Relaxed point defects in Sr2TmBiO6 (P21/c)

Each is one defect in a periodic cell, named by the atoms that it adds and removes. Nearby atoms may have rearranged, and its site needn't be the most stable one. Unless it was free, the lattice is the bulk crystal's, which may come from another functional.

O in place of one Sr atom (Bi8O49Sr15Tm8, charge -2), loosely relaxed in r2SCAN:
80
Lattice="-11.7245 0 0.0106 -5.8413 5.955 8.3407 5.8413 5.955 -8.3407" pbc="T T T"
Sr -2.997 5.697 -6.22
Sr 2.869 5.673 -6.226
O -6.356 6.017 -6.241
O -0.537 6.078 -6.22
O 1.573 7.243 -4.721
O -4.647 4.243 -4.518
O 1.187 4.246 -4.549
O -4.172 7.113 -4.544
Bi -5.893 5.943 -4.159
Bi 0.01 5.958 -4.171
Tm -2.976 8.881 -4.179
Tm 2.896 8.861 -4.207
Tm -8.805 2.974 -4.109
Tm -2.923 2.958 -4.136
O -6.914 7.759 -4.024
O -7.456 4.616 -3.897
O -1.679 4.716 -3.794
O -1.231 7.639 -3.813
O -9.653 9.636 -2.312
Sr -0.054 3.248 -2.08
Sr -5.945 3.251 -2.071
O -5.346 5.833 -2.126
O 0.325 5.846 -2.13
Sr -2.834 6.151 -2.071
Sr -6.004 9.086 -2.095
Sr -0.254 9.134 -2.084
O -9.344 2.683 -2.029
O -3.453 2.781 -2.027
O -8.784 8.457 -1.971
O -3.447 8.74 -2.03
O -7.102 1.705 -0.396
O -1.234 1.717 -0.399
O -1.702 4.64 -0.38
O -1.271 7.675 -0.351
O -7.624 10.61 -0.37
O -1.738 10.575 -0.403
O -7.512 4.543 -0.26
O -6.912 7.848 -0.105
Bi -8.798 2.93 -0.021
Bi -2.914 2.947 0
Tm -5.917 5.939 -0.02
Tm -11.641 5.959 -0.014
Bi -2.957 8.884 0.023
Tm -11.701 11.856 -0.004
Tm -5.866 11.864 -0.001
Bi -8.719 8.869 0.148
O -4.589 4.179 0.329
O -9.977 1.223 0.398
O -4.091 1.221 0.365
O -10.471 4.155 0.38
O -4.098 7.157 0.394
O -10.416 10.107 0.443
O -4.587 10.14 0.429
O -10.003 7.287 0.6
Sr -5.841 2.724 2.004
O -8.333 3.035 2.046
O -2.391 3.112 2.019
Sr -11.657 2.672 2.089
Sr -8.863 5.616 2.1
Sr -2.954 5.678 2.074
O -12.201 6.129 2.127
O -6.431 6.12 2.131
Sr -5.76 8.646 2.116
O -2.451 9.049 2.055
O -8.203 9.144 2.136
Sr -11.694 8.714 2.161
O -4.645 4.295 3.527
O -10.508 4.235 3.728
O -9.999 7.127 3.839
O -4.17 7.165 3.765
Bi -5.841 5.917 4.134
Bi -11.704 5.923 4.169
O -13.374 4.707 4.497
O -7.532 4.684 4.538
O -12.873 7.635 4.586
O -7.016 7.629 4.592
O -11.185 5.685 6.211
O -5.395 5.747 6.185
Sr -14.6 6.085 6.245
Sr -8.704 6.173 6.255

O in place of one Sr atom (Bi8O49Sr15Tm8, charge -4), loosely relaxed in r2SCAN:
80
Lattice="-11.7245 0 0.0106 -5.8413 5.955 8.3407 5.8413 5.955 -8.3407" pbc="T T T"
Sr -3.005 5.612 -6.331
Sr 2.834 5.652 -6.248
O -6.455 6.139 -6.24
O -0.539 6.078 -6.2
O 1.571 7.238 -4.767
O -4.12 7.073 -4.601
O -4.665 4.24 -4.521
O 1.187 4.247 -4.534
Bi -5.882 5.961 -4.196
Bi 0.012 5.969 -4.154
Tm 2.919 8.846 -4.238
Tm -2.989 8.87 -4.183
Tm -8.797 2.972 -4.128
Tm -2.92 2.973 -4.149
O -6.809 7.816 -4.066
O -7.466 4.643 -3.915
O -1.218 7.663 -3.799
O -1.649 4.708 -3.71
O -9.571 9.429 -2.257
O -5.343 5.815 -2.153
O -8.629 8.235 -2.208
Sr -5.954 3.285 -2.096
Sr -0.036 3.278 -2.066
O 0.368 5.883 -2.117
Sr -2.847 6.166 -2.059
Sr -0.212 9.142 -2.073
O -9.312 2.687 -2.042
O -3.494 2.798 -2.032
O -3.484 8.732 -2.046
Sr -6.074 9.125 -2.048
O -1.249 1.744 -0.446
O -7.036 1.804 -0.353
O -1.731 4.651 -0.406
O -1.252 7.706 -0.375
O -1.79 10.602 -0.433
O -7.589 10.764 -0.377
O -7.558 4.612 -0.264
O -6.686 7.887 -0.086
Bi -8.79 2.954 -0.027
Bi -2.923 2.957 -0.018
Tm -11.665 5.953 0.021
Tm -5.905 5.976 -0.039
Bi -2.959 8.882 0.007
Tm -11.729 11.855 0.019
Tm -5.873 11.881 -0.007
Bi -8.782 8.797 0.097
O -10.514 4.112 0.33
O -4.602 4.178 0.346
O -3.981 7.078 0.341
O -9.967 1.234 0.358
O -4.073 1.232 0.378
O -4.57 10.155 0.447
O -10.597 10.209 0.597
O -10.153 7.132 0.821
Sr -5.844 2.719 2.004
O -8.333 3.066 2.042
O -2.377 3.133 1.993
O -2.446 9.041 2.045
Sr -11.658 2.69 2.062
Sr -8.841 5.635 2.124
Sr -3.013 5.648 2.083
O -6.391 6.115 2.143
Sr -11.663 8.667 2.145
Sr -5.812 8.668 2.091
O -12.331 6.048 2.168
O -8.169 9.148 2.202
O -4.657 4.273 3.573
O -10.499 4.249 3.698
O -4.171 7.159 3.784
O -10.007 7.122 3.878
Bi -11.718 5.917 4.176
Bi -5.844 5.916 4.152
O -13.388 4.709 4.539
O -7.539 4.683 4.543
O -12.877 7.638 4.604
O -7.023 7.613 4.641
O -11.156 5.706 6.206
O -5.372 5.696 6.191
Sr -8.712 6.202 6.24
Sr -14.616 6.048 6.277

O in place of one Sr atom (Bi8O49Sr15Tm8, charge -1, atomic moments summing to 0.9 μB), loosely relaxed in r2SCAN:
80
Lattice="-11.7245 0 0.0106 -5.8413 5.955 8.3407 5.8413 5.955 -8.3407" pbc="T T T"
Sr 2.868 5.662 -6.256
Sr -2.997 5.745 -6.186
O -6.359 6.041 -6.234
O -0.536 6.078 -6.223
O 1.597 7.23 -4.743
O 1.177 4.244 -4.548
O -4.642 4.252 -4.541
O -4.18 7.129 -4.518
Bi -5.894 5.937 -4.156
Bi 0.019 5.965 -4.169
Tm -2.967 8.887 -4.182
Tm -8.811 2.998 -4.103
Tm -2.923 2.966 -4.125
O -6.921 7.757 -3.981
O -7.457 4.62 -3.884
O -1.668 4.73 -3.759
O -1.21 7.659 -3.834
O -9.554 9.464 -2.314
Sr -5.959 3.247 -2.073
Sr -0.057 3.277 -2.087
O -5.341 5.829 -2.125
O 0.384 5.903 -2.13
Sr -2.851 6.157 -2.065
Sr -5.92 9.101 -2.106
Sr -0.29 9.145 -2.08
O -9.355 2.69 -2.028
O -3.473 2.799 -2.036
O -8.969 8.273 -1.979
O -3.403 8.746 -2.032
O -7.132 1.682 -0.414
O -1.241 1.718 -0.422
O -1.695 4.652 -0.4
O -7.649 10.566 -0.444
O -1.745 10.588 -0.393
O -7.505 4.533 -0.266
O -1.262 7.688 -0.33
O -6.984 7.833 -0.192
Bi -8.8 2.939 -0.02
Bi -2.915 2.96 -0.027
Tm -5.929 5.936 -0.027
Tm -11.638 5.965 -0.015
Bi -2.952 8.89 0.028
Tm -11.704 11.87 -0.009
Tm -5.874 11.866 -0.004
Bi -8.722 8.881 0.232
O -9.979 1.227 0.397
O -4.104 1.239 0.359
O -10.468 4.166 0.387
O -4.575 4.199 0.354
O -4.124 7.185 0.384
O -10.436 10.083 0.415
O -4.605 10.131 0.4
O -9.984 7.286 0.633
Sr -5.845 2.73 2.012
O -8.339 3.029 2.045
O -2.35 3.13 1.982
Sr -11.621 2.677 2.074
Sr -8.855 5.61 2.121
Sr -2.971 5.697 2.058
O -12.216 6.12 2.138
O -6.413 6.128 2.132
Sr -5.72 8.637 2.132
O -2.471 9.054 2.062
Sr -11.723 8.707 2.173
O -8.145 9.2 2.167
O -4.649 4.262 3.599
O -10.52 4.226 3.753
O -10.01 7.134 3.841
O -4.16 7.155 3.786
Tm -2.892 2.868 4.013
Bi -5.837 5.918 4.148
Bi -11.716 5.92 4.175
O -13.393 4.686 4.534
O -7.537 4.699 4.54
O -12.895 7.626 4.595
O -7.011 7.629 4.609
O -11.192 5.69 6.213
O -5.349 5.691 6.191
Sr -14.582 6.163 6.232
Sr -8.723 6.181 6.248

O in place of one Sr atom (Bi8O49Sr15Tm8, charge -3, atomic moments summing to 1 μB), loosely relaxed in r2SCAN:
80
Lattice="-11.7245 0 0.0106 -5.8413 5.955 8.3407 5.8413 5.955 -8.3407" pbc="T T T"
Sr -3.003 5.654 -6.272
Sr 2.848 5.662 -6.242
O -6.407 6.078 -6.238
O -0.542 6.082 -6.21
O 1.571 7.241 -4.749
O -4.146 7.093 -4.569
O -4.654 4.244 -4.527
O 1.186 4.245 -4.548
Bi -5.888 5.949 -4.174
Bi 0.013 5.962 -4.164
Tm -2.978 8.874 -4.177
Tm 2.906 8.852 -4.219
Tm -8.802 2.975 -4.117
Tm -2.919 2.967 -4.148
O -6.863 7.784 -4.044
O -7.457 4.623 -3.897
O -1.22 7.651 -3.798
O -1.664 4.714 -3.749
O -9.603 9.547 -2.279
Sr -5.948 3.265 -2.082
Sr -0.048 3.26 -2.08
O -5.341 5.817 -2.138
O 0.353 5.857 -2.125
Sr -2.843 6.161 -2.065
O -8.712 8.33 -2.103
Sr -6.041 9.109 -2.073
Sr -0.225 9.141 -2.066
O -9.335 2.683 -2.034
O -3.468 2.793 -2.032
O -3.47 8.734 -2.035
O -1.243 1.734 -0.423
O -7.074 1.75 -0.378
O -1.72 4.651 -0.391
O -1.266 7.687 -0.361
O -1.769 10.593 -0.416
O -7.594 10.684 -0.386
O -7.535 4.575 -0.263
O -6.802 7.866 -0.097
Bi -8.796 2.941 -0.024
Bi -2.92 2.955 -0.009
Tm -11.654 5.952 -0.002
Tm -5.915 5.956 -0.03
Bi -2.959 8.885 0.015
Tm -11.717 11.86 0.008
Tm -5.87 11.873 -0.004
Bi -8.752 8.842 0.121
O -4.598 4.179 0.335
O -9.975 1.23 0.384
O -4.084 1.229 0.37
O -10.49 4.135 0.367
O -4.05 7.127 0.38
O -4.579 10.15 0.439
O -10.523 10.166 0.521
O -10.085 7.208 0.706
Sr -5.84 2.723 2.003
O -8.331 3.048 2.045
O -2.384 3.123 2.005
Sr -11.657 2.68 2.083
Sr -8.858 5.623 2.109
Sr -2.977 5.664 2.075
O -12.257 6.089 2.147
O -6.416 6.112 2.138
Sr -11.676 8.687 2.149
Sr -5.782 8.651 2.099
O -2.446 9.045 2.051
O -8.178 9.151 2.172
O -4.646 4.287 3.546
O -10.499 4.241 3.718
O -4.172 7.161 3.773
O -10.003 7.127 3.854
Bi -5.843 5.914 4.143
Bi -11.707 5.919 4.174
O -13.374 4.704 4.517
O -7.532 4.681 4.544
O -12.88 7.631 4.595
O -7.02 7.619 4.616
O -11.166 5.703 6.209
O -5.382 5.723 6.189
Sr -8.706 6.189 6.243
Sr -14.606 6.064 6.258

O in place of one Sr atom (Bi8O49Sr15Tm8, charge +1, atomic moments summing to 0.9 μB), loosely relaxed in r2SCAN:
80
Lattice="-11.7245 0 0.0106 -5.8413 5.955 8.3407 5.8413 5.955 -8.3407" pbc="T T T"
Sr 2.908 5.696 -6.336
Sr -3.108 5.752 -6.278
O -0.674 6.115 -6.276
O -6.308 6.037 -6.232
O 1.556 7.253 -4.879
O 1.205 4.32 -4.567
O -4.553 4.33 -4.537
O -4.189 7.172 -4.536
Bi -0.003 5.997 -4.325
Tm 2.939 8.818 -4.271
Tm -2.958 8.9 -4.155
Tm -8.802 3.021 -4.133
Tm -2.892 2.996 -4.143
Bi -5.878 5.959 -4.149
O -7.381 4.572 -3.921
O -6.961 7.734 -3.947
O -1.208 7.605 -3.732
O -1.474 4.715 -3.553
Sr -5.925 3.222 -2.099
Sr -0.057 3.154 -2.053
O -5.365 5.824 -2.12
O 0.883 6.399 -2.097
O -9.491 6.796 -2.112
Sr -5.944 9.113 -2.099
Sr -0.174 9.177 -2.083
O -9.331 2.779 -2.037
O -3.425 2.875 -2.04
Sr -2.902 6.153 -2.042
O -9.437 8.245 -2.042
O -3.449 8.751 -2.038
O -7.686 10.54 -0.562
O -7.171 1.701 -0.421
O -1.283 1.696 -0.397
O -1.611 4.651 -0.421
O -1.269 7.668 -0.407
O -1.756 10.603 -0.401
O -7.463 4.523 -0.233
O -7.017 7.812 -0.195
Bi -8.826 2.949 -0.018
Bi -2.907 2.983 -0.022
Tm -5.898 5.985 -0.037
Bi -2.947 8.904 0
Tm -5.903 11.867 -0.022
Tm -0.009 11.869 -0.028
Tm -11.673 6.006 0.132
Bi -8.753 8.871 0.167
O -4.164 1.296 0.32
O -10.451 10.095 0.329
O -10.044 1.287 0.365
O -10.449 4.226 0.359
O -4.533 4.262 0.368
O -4.119 7.207 0.393
O -4.609 10.156 0.402
O -10.005 7.312 0.724
Sr -5.828 2.811 1.991
O -8.338 3.064 2.038
O -2.382 3.137 2.005
O -2.463 9.058 2.037
Sr -11.637 2.7 2.096
Sr -3.004 5.717 2.115
O -6.334 6.049 2.143
Sr -5.727 8.64 2.103
O -8.161 9.241 2.125
Sr -8.82 5.667 2.179
O -12.256 6.144 2.165
Sr -11.702 8.788 2.225
O -10.505 4.266 3.746
O -4.637 4.209 3.824
O -4.18 7.184 3.815
O -10.035 7.192 3.881
Bi -11.726 5.93 4.198
Bi -5.832 5.921 4.184
O -7.523 4.699 4.544
O -13.416 4.673 4.552
O -12.923 7.618 4.594
O -7.028 7.616 4.589
O -11.212 5.715 6.218
O -5.312 5.73 6.209
Sr -14.577 6.223 6.199
Sr -8.75 6.194 6.243

O in place of one Tm atom (Bi8O49Sr16Tm7, charge +1, atomic moments summing to 1.7 μB), loosely relaxed in r2SCAN:
80
Lattice="-11.7245 0 0.0106 -5.8413 5.955 8.3407 5.8413 5.955 -8.3407" pbc="T T T"
Sr -3.175 5.658 -6.354
Sr 2.95 5.794 -6.266
O -0.581 6.041 -6.232
O -6.308 6.006 -6.143
O 1.21 4.262 -4.583
O 1.631 7.196 -4.582
O -4.668 4.217 -4.512
O -4.16 7.134 -4.489
Bi -0.024 5.934 -4.209
Tm -8.797 2.979 -4.148
Bi -5.859 5.928 -4.118
O -1.635 4.66 -3.774
O -7.091 7.615 -3.784
O -1.22 7.645 -3.816
O -7.53 4.693 -3.721
Sr -2.854 6.142 -2.186
Sr -5.95 9.201 -2.16
O -9.286 2.838 -2.05
Sr -5.933 3.195 -2.114
O -5.318 5.779 -2.095
O 0.448 5.859 -2.146
Sr -8.783 6.175 -2.102
O -9.234 8.742 -2.055
Sr 0.031 9.016 -2.135
O -3.47 2.889 -2.024
Sr -0.036 3.223 -2.037
O -3.414 8.775 -1.981
O -1.355 10.794 -0.714
O -7.073 1.784 -0.376
O -1.29 1.892 -0.371
O -7.622 4.71 -0.412
O -7.022 7.745 -0.4
O -1.212 7.808 -0.35
O -7.533 10.589 -0.381
O -1.834 4.801 -0.334
Tm -5.856 0.021 -0.004
Bi -8.765 3.011 -0.004
Bi -2.967 3.043 0.025
Tm -5.875 5.937 0.007
Tm -0.011 5.947 0.012
Bi -8.733 8.873 -0.006
Bi -2.982 8.795 0.055
O -10.501 4.188 0.34
O -9.93 7.157 0.318
O -9.851 1.296 0.36
O -4.115 1.291 0.386
O -10.373 10.064 0.377
O -4.426 10.252 0.364
O -4.647 4.203 0.499
O -4.153 7.206 0.558
Sr -11.645 2.49 1.872
O -2.355 9.192 2.004
Sr -5.825 2.664 2.103
O -2.411 3.148 2.065
O -8.272 3.205 2.052
Sr -8.953 5.696 2.081
O -12.211 6.2 2.131
O -6.491 6.205 2.102
Sr -11.631 8.759 2.08
Sr -5.835 8.798 2.056
O -8.281 9.019 2.064
Sr -2.937 5.676 2.165
O -10.61 4.19 3.766
O -4.75 4.254 3.897
O -10.016 7.138 3.86
O -4.228 7.112 3.924
Bi -5.963 5.951 4.064
Tm -14.621 2.973 4.174
Tm -8.818 2.971 4.15
Bi -11.733 5.944 4.166
Tm -8.776 8.919 4.176
O -13.453 4.779 4.568
O -7.584 4.763 4.587
O -12.917 7.65 4.554
O -7.034 7.616 4.702
O -11.213 5.785 6.209
Sr -8.774 6.315 6.275
Sr -14.607 6.201 6.38
O -5.418 5.65 6.466
O -6.096 5.651 7.686

O in place of one Tm atom (Bi8O49Sr16Tm7, charge -1), loosely relaxed in r2SCAN:
80
Lattice="-11.7245 0 0.0106 -5.8413 5.955 8.3407 5.8413 5.955 -8.3407" pbc="T T T"
O -5.308 5.499 -7.433
O -6.302 5.547 -6.371
Sr 2.888 5.652 -6.397
Sr -2.922 5.765 -6.317
O -0.465 6.139 -6.22
O -4.236 7.181 -4.738
O 1.198 4.278 -4.564
O -4.666 4.22 -4.518
O 1.733 7.144 -4.521
Tm -2.918 2.978 -4.163
Bi 0.01 5.973 -4.161
Bi -5.796 5.926 -4.136
O -7.518 4.754 -3.899
O -1.704 4.784 -3.86
O -7.044 7.614 -3.903
O -1.173 7.689 -3.769
Sr -8.784 6.172 -2.186
Sr -5.905 9.184 -2.154
O -9.247 2.892 -2.057
Sr -5.873 3.194 -2.098
O 0.488 5.726 -2.118
O -5.306 5.802 -2.129
Sr -2.8 6.177 -2.07
O -3.52 8.628 -2.104
O -3.409 2.89 -2.043
Sr 0.002 3.088 -2.017
O -9.39 8.84 -1.992
Sr -0.188 9.415 -1.898
O -7.609 4.754 -0.485
O -7.128 7.723 -0.486
O -6.99 1.841 -0.366
O -1.308 7.686 -0.395
O -1.953 10.578 -0.383
O -1.271 1.87 -0.28
O -1.794 4.777 -0.305
O -7.758 10.746 -0.314
Bi -8.706 3.05 0.003
Bi -2.93 3.02 0.027
Tm -5.875 5.962 0.001
Tm -0.013 5.974 0.007
Bi -8.752 8.919 0.006
Bi -3.02 8.892 -0.037
O -4.757 10.075 0.344
O -4.109 1.27 0.386
O -9.792 1.387 0.362
O -4.643 4.194 0.378
O -10.431 4.261 0.4
O -4.156 7.196 0.407
O -10.028 7.329 0.447
O -10.812 10.055 0.477
Sr -11.632 2.569 1.842
O -2.534 9.021 2.03
O -8.259 9.13 2.019
Sr -5.756 2.703 2.084
O -2.414 3.178 2.081
O -8.177 3.251 2.055
Sr -8.907 5.719 2.138
Sr -2.964 5.741 2.081
O -6.427 6.155 2.106
O -12.226 6.123 2.163
Sr -11.795 8.638 2.23
Sr -5.767 8.697 2.15
O -10.589 4.194 3.734
O -4.649 4.271 3.701
O -10.059 7.201 3.794
O -4.184 7.192 3.754
Bi -5.874 5.956 4.132
Tm -8.782 2.994 4.15
Tm -2.933 3.015 4.162
Bi -11.708 5.927 4.208
Tm -2.934 8.92 4.16
O -7.609 4.781 4.537
O -7.006 7.724 4.5
O -12.876 7.672 4.551
O -13.407 4.753 4.679
O -5.451 5.879 6.128
O -11.097 5.761 6.214
Sr -14.782 6.255 6.362
Sr -8.479 6.295 6.393
Tm -11.688 5.972 8.304

O in place of one Tm atom (Bi8O49Sr16Tm7, charge -3), loosely relaxed in r2SCAN:
80
Lattice="-11.7245 0 0.0106 -5.8413 5.955 8.3407 5.8413 5.955 -8.3407" pbc="T T T"
Tm -0.006 5.929 -8.278
Sr 3.078 5.728 -6.391
Sr -3.239 5.605 -6.344
O -0.646 6.093 -6.188
O -6.251 5.973 -6.098
O 1.199 4.282 -4.619
O 1.684 7.14 -4.585
O -4.128 7.142 -4.504
O -4.692 4.179 -4.45
Tm 2.887 2.98 -4.166
Bi -0.021 5.936 -4.164
Tm -2.92 2.958 -4.134
Bi -5.855 5.943 -4.106
Tm -2.902 8.928 -4.141
O -1.713 4.73 -3.816
O -7.527 4.685 -3.703
O -7.094 7.641 -3.724
O -1.138 7.685 -3.716
Sr -5.904 3.205 -2.112
O 0.473 5.645 -2.131
O -5.298 5.774 -2.098
Sr -8.813 6.196 -2.121
Sr -2.824 6.202 -2.119
Sr -5.929 9.2 -2.098
O -9.262 2.791 -2.027
O -3.429 2.83 -2
O -3.495 8.682 -2.037
O -9.373 8.763 -2.049
Sr -0.002 2.91 -1.892
Sr -0.122 9.568 -1.679
O -7.634 4.707 -0.455
O -7.111 7.708 -0.467
O -7.012 1.801 -0.358
O -7.591 10.603 -0.355
O -1.867 4.8 -0.283
O -1.264 7.706 -0.337
O -1.954 10.581 -0.271
O -1.371 1.847 -0.157
Bi -8.733 3.002 0.045
Tm -0.015 5.934 -0.025
Tm -5.895 5.954 -0.013
Bi -8.8 8.873 -0.01
Bi -3.011 8.877 0.028
Bi -2.989 3.034 0.074
O -9.919 7.097 0.291
O -9.81 1.336 0.43
O -10.496 4.162 0.398
O -4.718 4.162 0.398
O -4.146 7.168 0.434
O -10.44 10.016 0.4
O -4.738 10.054 0.377
O -4.153 1.271 0.475
Sr -11.658 2.451 1.905
O -6.566 6.185 2.042
Sr -5.786 2.633 2.108
O -2.402 3.198 2.104
O -8.183 3.283 2.092
Sr -8.996 5.703 2.095
Sr -2.885 5.748 2.097
Sr -5.848 8.737 2.127
Sr -11.704 8.788 2.11
O -8.31 8.991 2.06
O -2.437 9.049 2.071
O -12.146 6.174 2.154
O -4.62 4.305 3.534
O -4.248 7.254 3.588
O -10.55 4.201 3.781
O -10.029 7.164 3.84
Bi -5.874 5.945 3.976
Tm -2.957 2.992 4.185
Bi -11.692 5.934 4.206
O -13.403 4.753 4.626
O -12.923 7.622 4.593
O -6.992 7.661 4.552
O -7.496 4.758 4.662
O -4.982 5.723 5.886
O -11.172 5.796 6.251
Sr -14.439 6.264 6.423
Sr -8.515 6.268 6.437
O -5.929 6.279 6.836

O in place of one Tm atom (Bi8O49Sr16Tm7, charge -5), loosely relaxed in r2SCAN:
80
Lattice="-11.7245 0 0.0106 -5.8413 5.955 8.3407 5.8413 5.955 -8.3407" pbc="T T T"
Tm -0.004 5.897 -8.25
Sr 3.148 5.801 -6.461
Sr -3.282 5.615 -6.386
O -0.654 6.117 -6.196
O -6.213 6.011 -6.127
O 1.176 4.29 -4.598
O 1.701 7.085 -4.586
O -4.737 4.178 -4.475
O -4.155 7.146 -4.548
Tm 2.899 3.01 -4.216
Bi -0.048 5.945 -4.163
Tm 2.869 8.913 -4.151
Tm -2.902 3.023 -4.113
Bi -5.848 5.948 -4.119
Tm -2.927 8.919 -4.116
O -1.874 4.928 -3.931
O -7.52 4.727 -3.714
O -7.077 7.63 -3.724
O -1.09 7.76 -3.716
Sr -5.95 3.249 -2.111
O 0.425 5.65 -2.131
O -5.288 5.776 -2.101
Sr -8.826 6.157 -2.12
Sr -2.831 6.204 -2.066
Sr -5.944 9.194 -2.115
O -9.1 2.86 -2.041
O -3.5 2.891 -1.993
O -3.548 8.611 -2.021
O -9.387 8.689 -2.035
Sr 0.193 2.556 -1.792
Sr -0.086 9.605 -1.697
O -7.121 7.7 -0.527
O -7.598 4.709 -0.444
O -7.614 10.601 -0.366
O -2.031 10.607 -0.357
O -6.998 1.793 -0.334
O -1.229 7.74 -0.339
O -1.412 1.796 -0.163
O -1.887 4.814 -0.23
Tm -0.009 5.913 -0.021
Tm -5.883 5.979 0.02
Bi -8.8 8.852 -0.006
Bi -3.01 8.882 0.03
Bi -8.704 3.015 0.052
Bi -2.992 3.031 0.066
O -9.874 1.377 0.341
O -9.901 7.065 0.342
O -10.482 4.158 0.388
O -4.709 4.167 0.428
O -4.084 7.144 0.442
O -10.462 9.965 0.424
O -4.779 10.004 0.392
O -4.177 1.269 0.456
Sr -11.651 2.485 1.935
O -6.542 6.256 1.993
O -2.372 9.175 2.041
Sr -5.778 2.638 2.132
O -2.363 3.098 2.097
O -8.196 3.236 2.089
O -12.187 6.156 2.143
Sr -11.681 8.724 2.124
O -8.313 9.012 2.056
Sr -8.876 5.696 2.185
Sr -2.958 5.672 2.165
Sr -5.849 8.672 2.229
O -4.554 4.166 3.523
O -4.109 7.296 3.601
O -10.674 4.112 3.77
O -10.012 7.163 3.856
Bi -5.885 5.925 4.105
Bi -11.682 5.918 4.175
O -12.851 7.664 4.537
O -13.413 4.754 4.586
O -7.922 4.833 4.557
O -6.968 7.949 4.597
O -11.227 5.787 6.25
O -4.727 5.781 6.171
Sr -14.265 6.315 6.345
Sr -8.595 6.299 6.345
O -6.044 6.086 6.741

O in place of one Tm atom (Bi8O49Sr16Tm7, charge +2, atomic moments summing to 0.8 μB), loosely relaxed in r2SCAN:
80
Lattice="-11.7245 0 0.0106 -5.8413 5.955 8.3407 5.8413 5.955 -8.3407" pbc="T T T"
Sr -3.09 5.761 -6.283
Sr 2.933 5.786 -6.279
O -0.524 5.982 -6.26
O -6.321 6.041 -6.132
O 1.209 4.238 -4.586
O 1.628 7.188 -4.565
O -4.675 4.242 -4.48
O -4.205 7.175 -4.463
Tm -8.801 2.973 -4.154
Bi -0.017 5.91 -4.222
Bi -5.879 5.939 -4.098
O -1.26 7.594 -3.9
O -1.636 4.638 -3.834
O -7.126 7.612 -3.765
O -7.543 4.695 -3.737
O 0.419 5.863 -2.158
Sr -2.865 6.112 -2.224
Sr -0.066 8.975 -2.241
Sr -5.893 9.176 -2.19
O -9.275 2.86 -2.054
Sr -5.943 3.205 -2.105
O -5.329 5.79 -2.084
Sr -8.805 6.145 -2.111
O -3.459 2.884 -2.039
Sr -0.036 3.203 -2.036
O -9.34 8.791 -2.05
O -3.363 8.768 -1.988
O -1.257 10.811 -0.577
O -0.063 11.43 -0.543
O -7.068 1.775 -0.374
O -1.329 1.853 -0.405
O -7.636 4.718 -0.392
O -7.021 7.757 -0.431
O -7.543 10.584 -0.413
O -1.845 4.806 -0.342
O -1.189 7.825 -0.336
Bi -8.719 8.88 -0.062
Bi -8.77 3.008 -0.001
Bi -2.969 3.045 0.025
Tm -5.889 5.946 0.015
Tm -0.031 5.952 -0.004
Bi -2.98 8.772 0.062
O -10.499 4.212 0.333
O -9.961 7.233 0.318
O -4.398 10.26 0.334
O -9.87 1.315 0.363
O -4.122 1.294 0.379
O -4.657 4.207 0.479
O -4.172 7.214 0.588
O -10.357 10.171 0.6
Sr -11.636 2.536 1.889
Sr -8.981 5.691 2.035
Sr -5.875 8.861 2.017
O -8.401 9.122 2.006
O -2.368 9.174 2.012
Sr -5.819 2.644 2.076
O -2.409 3.141 2.061
O -8.263 3.208 2.059
O -12.205 6.173 2.125
O -6.536 6.272 2.102
Sr -2.934 5.673 2.174
Sr -11.649 8.702 2.152
O -10.595 4.192 3.758
O -4.759 4.246 3.84
O -10.025 7.142 3.818
Bi -5.963 5.951 4.032
O -4.212 7.087 3.977
Tm -8.813 2.986 4.139
Tm -2.911 2.979 4.156
Bi -11.725 5.934 4.163
Tm -8.795 8.903 4.177
O -12.906 7.647 4.537
O -13.436 4.76 4.565
O -7.53 4.727 4.652
O -7.047 7.599 4.703
O -11.185 5.775 6.191
Sr -14.57 6.24 6.336
Sr -8.723 6.285 6.316
O -5.355 5.59 6.552
Tm -11.682 5.974 8.301

O in place of one Tm atom (Bi8O49Sr16Tm7, charge -2, atomic moments summing to 0.9 μB), loosely relaxed in r2SCAN:
80
Lattice="-11.7245 0 0.0106 -5.8413 5.955 8.3407 5.8413 5.955 -8.3407" pbc="T T T"
Tm -0.01 5.944 -8.291
Sr -3.261 5.61 -6.395
Sr 3.064 5.713 -6.392
O -0.646 6.1 -6.189
O -6.255 5.966 -6.115
O 1.169 4.249 -4.561
O 1.689 7.139 -4.615
O -4.678 4.186 -4.474
O -4.112 7.118 -4.515
Tm 2.9 2.983 -4.155
Bi -0.016 5.952 -4.177
Tm -8.802 8.927 -4.156
Tm -2.936 8.92 -4.164
Bi -5.849 5.942 -4.122
O -7.529 4.687 -3.727
O -1.638 4.673 -3.727
O -7.077 7.636 -3.727
O -1.145 7.689 -3.717
Sr -5.916 3.213 -2.119
O -5.313 5.773 -2.101
O 0.49 5.756 -2.128
Sr -8.782 6.192 -2.106
Sr -2.84 6.194 -2.131
O -9.334 8.747 -2.062
Sr -5.937 9.208 -2.102
O -9.292 2.821 -2.03
O -3.46 2.854 -2.015
Sr -0.042 3.195 -2.004
O -3.504 8.681 -2.047
Sr -0.09 9.277 -1.844
O -7.024 1.8 -0.375
O -7.615 4.703 -0.438
O -7.089 7.718 -0.438
O -1.274 7.697 -0.352
O -7.584 10.615 -0.375
O -1.299 1.921 -0.271
O -1.842 4.805 -0.314
O -1.888 10.563 -0.312
Bi -8.743 3.004 0.029
Bi -2.968 3.042 0.039
Tm -5.88 5.954 -0.009
Tm -0.009 5.954 0.004
Bi -8.783 8.879 -0.01
Bi -3 8.889 0.006
O -9.908 7.11 0.295
O -10.438 10.006 0.35
O -9.826 1.328 0.381
O -4.116 1.27 0.43
O -10.487 4.185 0.384
O -4.676 4.189 0.444
O -4.697 10.099 0.382
O -4.15 7.196 0.458
Sr -11.661 2.444 1.84
Sr -5.778 2.655 2.111
O -2.412 3.183 2.079
O -8.191 3.266 2.082
Sr -8.979 5.7 2.073
Sr -2.904 5.743 2.113
O -6.527 6.18 2.079
Sr -5.809 8.735 2.101
Sr -11.732 8.843 2.071
O -8.27 9.013 2.064
O -2.48 9.04 2.066
O -12.175 6.207 2.153
O -4.664 4.28 3.708
O -4.239 7.184 3.738
O -10.553 4.208 3.76
O -10.01 7.15 3.834
Bi -5.909 5.939 4.031
Bi -11.691 5.943 4.19
Tm -8.769 8.911 4.192
O -13.406 4.758 4.594
O -12.922 7.627 4.598
O -7.485 4.723 4.702
O -7.014 7.614 4.665
O -5.102 5.769 6.112
O -11.184 5.793 6.239
Sr -14.435 6.268 6.388
Sr -8.604 6.258 6.433
O -6.044 6.079 7.062
